Relaxed structures: amorphous Co51Fe29P20

A learned potential made each cell by melting and quenching, and DFT then relaxed it at 0 K.

A cell of the glass, with its volume free (Co50Fe29P20), relaxed in r2SCAN:
99
Lattice="10.3432 0 0 0 10.3432 0 0 0 10.3432" pbc="T T T"
Co 6.015 3.891 0.085
Fe 7.332 0.175 0.506
Fe 1.876 5.85 0.635
P 6.785 5.837 0.813
Co 1.163 1.672 0.86
Co 3.781 4.531 0.872
Co 9.173 8.772 0.858
Co 4.051 2.045 0.954
P 1.051 8.562 1.033
Fe 2.752 10.026 0.997
Fe 9.252 6.104 1.162
Co 6.782 8.157 1.44
P 6.326 2.144 1.477
P 4.516 8.509 1.537
Co 4.835 6.392 1.842
Fe 9.051 1.831 1.924
Co 7.844 4.07 1.915
Co 0.108 3.906 2.008
Fe 5.641 0.039 2.229
Co 2.65 7.654 2.246
Co 0.239 10.256 2.315
Fe 2.462 3.374 2.415
P 2.472 1.032 2.703
Fe 5.367 3.984 2.665
P 0.981 5.846 2.697
Co 8.105 10.115 2.683
P 8.355 7.747 2.954
Co 0.228 7.825 2.978
Co 3.104 5.436 3.221
Co 6.632 6.277 3.341
Fe 4.544 1.879 3.384
Co 7.026 1.894 3.56
Co 0.759 1.985 3.552
Co 9.174 5.617 3.566
Fe 3.698 9.63 3.557
Co 9.104 3.221 3.935
Co 6.532 8.798 3.954
Co 4.412 7.387 4.104
Co 0.888 4.365 4.285
P 9.288 0.889 4.362
P 2.07 7.999 4.363
P 4.774 5.046 4.542
Fe 7.177 4.343 4.629
Co 9.24 9.034 4.573
Co 1.105 9.99 4.835
Co 5.291 0.263 5.067
Fe 2.863 1.316 5.094
Co 3.053 3.628 5.055
Co 0.374 6.771 5.32
Fe 8.06 6.906 5.317
Fe 5.404 2.89 5.39
Co 2.893 6.511 5.796
Co 8.086 2.057 5.873
Fe 0.48 2.375 5.927
Fe 9.396 4.572 5.882
P 5.524 8.361 5.87
Co 5.738 6.212 6.012
Fe 3.341 9.181 6.01
Fe 7.552 9.684 6.063
P 1.455 4.913 6.312
P 9.558 8.254 6.554
P 6.296 1.264 6.802
Fe 9.852 0.242 6.895
Fe 4.038 4.76 7.002
P 7.503 5.222 7.028
Co 1.898 0.49 7.133
Co 4.185 1.669 7.111
Co 1.418 8.189 7.35
Co 2.325 3.059 7.456
Fe 7.075 7.651 7.511
Co 9.373 6.374 7.645
Co 5.429 9.717 7.612
Co 4.05 7.427 7.694
Co 6.51 3.252 7.822
Co 8.993 2.425 7.993
Fe 0.219 4.026 7.956
Co 7.684 0.486 8.293
Co 1.924 5.888 8.273
P 3.337 9.607 8.353
Co 5.873 5.524 8.527
P 0.804 1.788 8.616
Fe 9.101 8.964 8.659
Fe 4.221 3.431 8.997
Fe 5.571 1.45 9.243
Co 8.138 4.686 9.2
Co 2.951 1.299 9.302
P 6.715 8.997 9.335
Co 1.118 9.887 9.321
P 3.797 5.788 9.388
P 10.251 5.453 9.544
Co 0.393 7.505 9.605
Co 7.97 7.102 9.723
Fe 2.833 7.946 9.843
Fe 9.539 0.715 9.986
Co 7.706 2.379 10.005
Fe 1.927 3.597 9.967
Co 5.353 7.307 9.956
Co 4.765 9.793 10.107
Fe 9.829 3.269 10.258

A cell of the glass, with its volume free (Co52Fe29P20), relaxed in r2SCAN:
101
Lattice="10.432 0 0 0 10.432 0 0 0 10.432" pbc="T T T"
Fe 2.262 0.872 0.142
Fe 8.691 2.936 0.108
P 4.016 2.409 0.58
Co 6.204 2.916 0.617
Co 2.707 7.175 0.663
Co 4.008 4.632 0.827
Fe 0.301 6.579 0.875
Co 6.898 6.9 0.878
P 7.465 4.726 1.024
P 7.13 9.142 1.137
Co 0.544 2.628 1.228
P 2.748 9.311 1.384
Fe 4.971 8.794 1.599
Co 9.537 4.596 1.662
P 9.144 1.52 1.847
P 0.124 8.626 1.788
Co 1.647 4.838 1.855
Co 0.923 0.253 2.079
Co 8.865 9.837 2.124
Fe 3.703 0.695 2.151
Co 6.505 0.657 2.164
Fe 4.173 6.549 2.395
Co 5.889 4.86 2.492
Fe 2.384 2.629 2.687
Fe 5.118 2.606 2.739
Co 7.712 2.971 2.714
Fe 8.878 7.256 2.706
P 6.529 6.997 3.05
Co 1.405 7.161 3.075
P 10.421 5.424 3.418
Fe 10.276 2.988 3.529
Fe 2.96 9.147 3.616
P 5.044 10.391 3.713
Fe 3.702 4.445 3.856
Fe 8.022 5.188 3.891
Fe 0.338 9.104 4.037
Fe 9.057 0.818 4.084
Co 7.206 9.522 4.119
Co 5.159 8.247 4.233
Fe 1.373 0.913 4.296
P 3.198 6.85 4.406
Fe 6.472 1.339 4.695
Co 3.801 2.076 4.695
Co 6.099 3.663 4.709
Fe 5.437 5.892 4.838
P 8.243 3.019 4.971
Co 1.51 5.525 4.954
Co 9.716 6.766 5.015
Fe 7.345 7.26 5.227
Fe 1.775 3.247 5.294
P 8.926 8.896 5.304
P 2.036 9.489 5.648
Co 9.963 4.332 5.689
Co 4.503 10.382 5.933
Fe 10.011 1.868 6.038
Co 3.723 8.062 6.179
Co 7.953 0.31 6.277
Co 3.447 5.613 6.288
Co 2.141 1.106 6.484
Co 1.184 7.406 6.481
Co 10.421 9.973 6.5
P 5.086 1.999 6.568
Fe 7.643 5.272 6.646
Co 6.54 8.839 6.742
Co 7.191 2.577 6.842
Co 5.393 4.359 6.855
Co 3.269 3.211 7.129
Co 9.136 7.751 7.254
P 9.897 5.727 7.445
Fe 5.466 6.653 7.385
Co 0.836 2.989 7.539
Co 1.6 5.117 7.534
Co 2.167 9.244 7.842
P 4.641 9.135 7.883
Co 6.135 0.551 8.068
Co 9.068 1.391 8.234
Co 8.922 3.863 8.164
Fe 3.598 0.879 8.404
Fe 3.015 7.11 8.354
Co 8.233 9.62 8.439
Co 1.062 0.732 8.526
P 10.378 9.179 8.558
Co 4.006 4.96 8.659
Co 7.317 7.2 8.655
Co 5.018 2.75 8.824
P 7.173 2.378 9.036
Co 0.619 7.006 8.958
Fe 6.52 4.839 9.19
P 0.222 2.406 9.532
Co 2.505 3.094 9.521
Co 6.155 8.923 9.596
Fe 8.768 5.772 9.779
Co 3.694 9.078 9.828
Co 0.354 4.515 9.906
P 2.268 5.406 9.948
Fe 4.905 6.755 10.098
Co 7.554 0.567 10.336
Fe 8.986 8.297 10.347
Co 1.18 9.037 10.329
Co 9.941 0.448 10.424
Co 5.155 0.612 10.412

A cell of the glass, with its volume free (Co50Fe29P20), relaxed in r2SCAN:
99
Lattice="10.3584 0 0 0 10.3584 0 0 0 10.3584" pbc="T T T"
Co 10.012 4.591 0.106
Fe 4.769 8.388 0.107
Fe 0.769 10.273 0.231
Fe 0.625 2.41 0.328
Fe 6.368 6.171 0.285
Co 6.631 10.261 0.423
P 5.315 3.873 0.493
P 0.558 6.483 0.545
Co 2.233 7.863 0.583
Co 3.147 10.187 0.886
Co 8.893 1.481 0.953
Fe 3.73 5.948 0.972
Co 4.711 1.666 1.196
Co 7.416 8.168 1.162
Fe 7.838 4.139 1.261
Co 10.043 8.327 1.296
Co 1.576 4.679 1.536
P 2.544 2.064 1.579
P 6.707 1.392 2.017
P 5.538 7.379 2.021
Co 3.946 3.796 2.222
Fe 9.496 5.862 2.161
Co 10.077 3.375 2.34
P 1.598 9.276 2.279
Co 0.575 1.072 2.5
Fe 5.347 9.858 2.459
Co 8.245 10.114 2.555
Co 7.231 6.093 2.837
Fe 1.287 6.975 2.86
Fe 3.6 8.185 2.889
Fe 6.136 3.99 3.027
P 8.627 7.962 2.954
Fe 3.113 0.491 3.24
Co 8.068 2.266 3.327
P 2.776 5.226 3.285
Co 1.955 2.965 3.538
Co 4.78 6.067 3.559
P 8.552 4.351 3.71
Co 0.033 9.059 3.733
Fe 4.946 1.935 3.79
Co 6.406 8.217 3.922
Fe 0.545 4.99 4.218
P 9.421 0.625 4.306
Fe 6.805 0.495 4.447
Fe 8.939 6.639 4.695
Co 1.364 0.759 4.755
Co 10.053 2.676 4.841
Co 2.356 8.896 4.829
P 6.531 5.978 4.894
Co 4.526 9.882 4.899
Co 4.005 4.186 5.005
Co 2.644 6.451 5.007
Co 6.642 3.045 5.242
P 0.68 7.319 5.224
Co 8.411 9.098 5.153
Co 3.352 1.857 5.558
P 1.692 3.426 5.677
Fe 4.675 7.491 5.691
Co 8.483 4.672 5.888
Fe 0.296 9.423 6.219
Fe 8.42 1.13 6.319
Fe 7.034 7.524 6.452
P 6.759 9.683 6.5
Co 5.479 1.1 6.593
Co 6.038 5.064 6.743
Co 0.959 5.371 6.726
P 4.966 3.205 6.769
Fe 2.954 10.266 6.817
Co 1.083 1.642 6.906
P 9.556 3.026 6.951
Co 3.537 5.749 7.049
Fe 9.601 7.087 7.066
Fe 2.059 7.694 7.169
Co 2.849 3.501 7.589
Co 4.893 9.085 7.599
Co 7.357 2.838 7.654
Fe 8.797 9.279 7.732
P 7.579 6.236 8.093
Co 9.286 4.89 8.239
P 0.896 10.15 8.225
Co 5.421 6.85 8.28
Co 6.93 0.569 8.464
Co 0.752 3.369 8.579
Fe 9.606 1.273 8.721
Co 4.892 2.569 8.826
Co 2.725 9.238 9.029
Co 2.341 1.427 9.082
Co 4.352 4.937 9.108
Fe 1.78 5.519 9.131
P 3.411 7.136 9.061
Fe 0.416 8.014 9.069
Fe 6.88 8.54 9.101
Co 6.816 4.521 9.185
Fe 4.684 0.32 9.392
P 8.654 3.104 9.643
Co 8.794 6.833 9.872
Co 8.87 9.666 10.055
Co 2.837 3.491 10.194
Co 6.737 2.266 10.289

A cell of the glass, with its volume free (Co52Fe29P20), relaxed in r2SCAN:
101
Lattice="10.4381 0 0 0 10.4381 0 0 0 10.4381" pbc="T T T"
P 7.797 9.105 0.01
Fe 1.346 3.593 0.236
Co 4.278 10.047 0.191
Fe 2.843 1.536 0.384
P 7.868 4.762 0.607
Co 8.286 1.083 0.776
Co 7.836 7.011 0.757
Co 0.284 10.423 0.806
Fe 3.076 7.705 0.918
P 10.224 2.149 1.146
Fe 5.505 1.754 1.17
P 1.97 5.549 1.282
Co 10.07 5.66 1.331
Co 0.727 7.967 1.525
Co 5.686 4.549 1.585
P 5.699 6.817 1.572
Co 6.366 10.03 1.581
Co 3.239 3.674 1.781
Co 8.812 9.358 1.898
Co 2.425 9.78 2.007
Co 8.568 3.312 2.138
Co 1.576 1.558 2.328
Co 4.586 8.641 2.336
Co 3.831 6.064 2.577
Fe 0.662 3.806 2.702
Co 4.238 0.612 2.814
Fe 7.605 5.531 2.795
Co 7.02 7.995 2.973
Co 9.458 1.131 3.068
Fe 9.469 7.4 3.083
Fe 7.067 1.234 3.183
Co 1.332 6.236 3.248
Co 0.363 9.665 3.184
Co 5.126 2.774 3.378
P 7.155 3.473 3.796
Co 2.507 8.19 3.846
P 5.903 9.699 3.815
P 3.413 4.285 3.874
Co 9.706 5.251 3.994
Co 2.219 0.163 4.236
Co 5.407 5.096 4.312
P 1.076 2.11 4.376
Fe 4.853 7.54 4.388
Fe 8.246 9.855 4.461
Co 9.549 3.048 4.723
P 6.942 6.661 4.656
Co 3.323 2.2 4.763
Co 1.481 4.249 4.982
P 10.302 8.606 4.959
Co 3.115 6.196 5.205
Co 10.276 0.582 5.372
Co 7.723 4.756 5.42
Co 5.573 0.622 5.505
Co 0.775 6.667 5.487
Fe 7.836 1.778 5.575
Co 8.743 7.153 5.68
Co 5.793 3.189 5.791
Fe 6.51 8.634 5.973
P 3.432 0.047 6.06
Co 1.571 9.176 6.191
Fe 3.658 4.203 6.333
Fe 9.888 4.719 6.453
Fe 3.949 8.277 6.498
Fe 1.468 2.469 6.731
Co 5.897 5.954 6.681
Co 9.42 9.098 6.905
Co 3.973 1.964 7.026
Co 7.568 10.416 7.165
P 0.423 0.303 7.443
Co 9.518 2.155 7.423
Co 1.578 5.173 7.356
P 8.079 5.952 7.416
P 1.991 7.367 7.367
Fe 6.255 1.836 7.658
Fe 7.56 3.803 7.726
Co 10.148 6.966 7.747
Fe 5.091 10.014 7.902
Co 3.73 6.008 7.96
P 5.381 7.6 8.121
Co 5.09 3.981 8.241
Fe 2.686 0.362 8.331
Fe 7.723 7.965 8.395
P 0.381 3.797 8.519
Co 0.902 8.959 8.626
Fe 2.733 3.299 8.689
P 8.099 1.716 8.998
Co 9.153 10.232 9.046
Co 3.367 8.213 9.051
Co 4.599 1.624 9.268
Fe 6.372 5.761 9.341
Fe 0.704 1.52 9.362
Fe 9.249 5.704 9.429
Co 6.544 0.274 9.668
Fe 1.404 6.631 9.685
Fe 9.26 3.291 9.947
Fe 6.68 3.138 10.013
Co 9.788 7.973 10.136
Co 5.691 8.164 10.248
Fe 3.979 5.68 10.348
P 2.087 9.63 10.275
P 4.444 3.469 10.418
